Relaxed crystal structures

Sc3SbS (C2/c), relaxed in r2SCAN:
{"group": "C2/c", "cell": {"a": 11.005, "b": 13.105, "c": 6.112, "beta": 97.4}, "sites": [["Sc", "8f", 0.1009, 0.1436, 0.0412], ["Sc", "8f", 0.1301, 0.2956, 0.6264], ["Sc", "8f", 0.135, 0.428, 0.1156], ["Sb", "8f", 0.1684, 0.0814, 0.52], ["S", "4e", 0, 0.2902, 0.25], ["S", "4e", 0, 0.5632, 0.25]]}

ZnSc2S4 (Fd-3m), relaxed in r2SCANh:
{"group": "Fd-3m", "origin": 2, "cell": {"a": 10.49}, "sites": [["Zn", "8a", 0.125, 0.125, 0.125], ["Sc", "16d", 0.5, 0.5, 0.5], ["S", "32e", 0.2547, 0.2547, 0.2547]]}

AgSbS2 (Cc), no spin, relaxed in r2SCAN:
{"group": "Cc", "cell": {"a": 12.932, "b": 4.096, "c": 13.804, "beta": 97.57}, "sites": [["Sb", "4a", 0, -0.0028, 0], ["Ag", "4a", -0.0092, 0.4596, 0.2429], ["Ag", "4a", 0.2707, 0.0716, 0.8663], ["Sb", "4a", 0.7451, 0.9783, 0.1349], ["S", "4a", 0.1399, 0.5856, 0.4678], ["S", "4a", 0.8704, 0.6055, 0.5644], ["S", "4a", 0.1362, 0.1163, 0.7081], ["S", "4a", 0.9096, 0.977, 0.3332]]}

Sc7Pt2S2 (Imm2), relaxed in r2SCAN:
{"group": "Imm2", "cell": {"a": 3.635, "b": 13.852, "c": 8.605}, "sites": [["Sc", "2a", 0, 0, 0], ["Sc", "4d", 0, 0.1169, 0.4002], ["Sc", "4d", 0, 0.3214, 0.6178], ["Sc", "4d", 0, 0.3688, 0.2447], ["Pt", "4d", 0, 0.2378, 0.9166], ["S", "2a", 0, 0, 0.6466], ["S", "2b", 0, 0.5, 0.7462]]}

Sc7Pt2S2 (C2/m), relaxed in r2SCAN:
{"group": "C2/m", "cell": {"a": 18.08, "b": 3.522, "c": 8.834, "beta": 126.12}, "sites": [["Sc", "2a", 0, 0, 0], ["Sc", "4i", 0.0662, 0, 0.4404], ["Sc", "4i", 0.6318, 0, 0.8963], ["Sc", "4i", 0.2336, 0, 0.3187], ["Pt", "4i", 0.6123, 0, 0.2875], ["S", "4i", 0.1994, 0, 0.7907]]}
